Relaxed structures from a DFT study of Mg on Hf's site next to a vacancy of O in HfO2 (P21/c); on the O site with 3 Hf at a mean 2.08 Å

They can include metastable forms, forms that only their symmetry keeps from distorting, and reference structures, such as a clean host or a free molecule. Many lattices were held, and may come from another functional. Learned potentials proposed many of the starting structures, and made any amorphous part.

A supercell with the defect (47 Hf, 1 Mg and 95 O atoms, charge +1, net moment 1 μB), relaxed in HSE06:
143
Lattice="-4.2489 10.3633 -5.2169 4.2489 10.3633 5.2169 11.0918 -5.1816 -5.2374" pbc="T T T"
Mg 7.438 5.393 -8.943
O 6.075 6.552 -7.911
O 6.606 3.821 -7.72
O 6.667 9.036 -7.735
O 8.54 6.061 -7.272
O 8.498 11.244 -7.069
O 8.477 0.874 -7.036
O 3.35 6.033 -7.041
Hf 5.089 4.965 -6.767
Hf 5.101 10.144 -6.764
Hf 7.312 7.507 -6.377
Hf 7.29 2.395 -6.335
Hf 2.238 7.563 -6.343
O 9.011 3.523 -6.099
O 9.013 -1.709 -6.046
O 3.892 3.469 -6.006
O 3.923 8.643 -6.037
O 9.019 8.638 -6.035
O -1.26 8.771 -5.853
O 10.824 -3.854 -5.382
O 10.84 1.257 -5.363
O 5.74 1.261 -5.346
O 0.631 6.44 -5.345
O 5.75 6.432 -5.331
O 10.872 6.454 -5.316
O 0.629 11.621 -5.326
O 5.732 11.62 -5.349
O 10.886 11.612 -5.342
O 6.213 3.919 -5.107
O 1.144 9.09 -5.136
O 6.224 9.091 -5.125
O 8.108 6.803 -4.537
O -2.032 11.806 -4.484
O 8.058 12.053 -4.454
O 8.055 1.737 -4.447
O 2.937 6.881 -4.441
O 2.925 12.076 -4.42
Hf 9.761 2.812 -4.164
Hf -0.351 7.828 -4.239
Hf 9.763 -2.399 -4.144
Hf 4.658 2.79 -4.149
Hf 4.659 7.98 -4.147
Hf 9.746 7.997 -4.149
Hf -0.396 13.205 -4.125
Hf 4.651 13.172 -4.148
Hf 9.765 13.187 -4.144
Hf 6.891 0.221 -3.715
Hf 11.976 0.2 -3.708
Hf 1.809 5.364 -3.683
Hf 6.868 5.392 -3.711
Hf 12.008 5.398 -3.677
Hf 1.749 10.589 -3.707
Hf 6.865 10.579 -3.717
Hf 11.976 10.586 -3.697
Hf 6.868 15.759 -3.714
O 8.599 -0.863 -3.429
O 3.474 4.269 -3.374
O 8.585 4.295 -3.423
O 8.553 9.448 -3.402
O 3.418 9.451 -3.403
O 3.458 14.676 -3.403
O 8.565 14.664 -3.427
O 10.428 1.341 -2.753
O 5.311 1.324 -2.729
O 0.25 6.497 -2.724
O 5.302 6.505 -2.729
O 10.422 6.525 -2.736
O 0.194 11.731 -2.699
O 5.287 11.683 -2.741
O 10.412 11.685 -2.741
O 5.302 16.881 -2.732
O 0.283 9.091 -2.645
O 5.787 -1.332 -2.518
O 0.663 3.834 -2.503
O 5.787 3.842 -2.49
O 10.895 3.852 -2.521
O 5.756 9.023 -2.509
O 10.896 9.045 -2.516
O 0.682 14.237 -2.489
O 5.772 14.197 -2.516
O 7.636 6.094 -1.855
O 2.514 0.91 -1.778
O 7.627 0.877 -1.826
O 2.516 6.053 -1.805
O 12.726 6.056 -1.817
O 2.463 11.206 -1.81
O 7.614 11.247 -1.842
O 2.52 16.481 -1.777
Hf 4.219 15.322 -1.56
Hf 4.229 -0.206 -1.525
Hf -0.918 4.96 -1.526
Hf 4.22 4.951 -1.509
Hf 9.334 4.971 -1.548
Hf 4.205 10.144 -1.536
Hf 9.326 10.154 -1.54
Hf -0.9 15.325 -1.516
Hf -0.913 10.28 -1.417
Hf 1.272 2.386 -1.111
Hf 6.458 2.371 -1.102
Hf 11.56 2.375 -1.101
Hf 1.307 7.538 -1.068
Hf 6.438 7.557 -1.093
Hf 11.546 7.564 -1.098
Hf 6.444 12.732 -1.094
Hf 1.345 12.759 -1.073
Hf 1.292 17.985 -1.039
O 8.143 3.48 -0.801
O 13.249 3.474 -0.816
O 2.991 8.658 -0.807
O 8.126 8.683 -0.78
O 3.051 13.825 -0.817
O 3.017 3.46 -0.746
O 4.875 6.442 -0.112
O 9.974 6.443 -0.132
O 4.868 11.623 -0.127
O 0.255 3.918 0.116
O 5.355 3.935 0.127
O 10.457 3.923 0.093
O 0.248 9.117 0.102
O 5.321 9.11 0.11
O 10.457 9.114 0.094
O 0.232 14.285 0.122
O 5.354 14.3 0.102
O 0.195 19.471 0.104
O 2.065 6.876 0.764
O 7.19 6.898 0.781
O 12.275 6.911 0.784
O 2.079 12.093 0.804
O 7.19 12.051 0.789
O 2.054 17.382 0.901
Hf 3.774 7.992 1.082
Hf 8.902 7.995 1.072
Hf 3.795 13.174 1.071
Hf 6.011 5.439 1.547
Hf 6 10.571 1.527
O 2.577 4.227 1.829
O 2.614 9.484 1.826
O 2.629 14.712 1.779
O 7.688 9.45 1.87
O 4.429 6.53 2.499
O 4.455 11.697 2.482
O 4.924 9.04 2.73
Hf 3.361 10.156 3.729
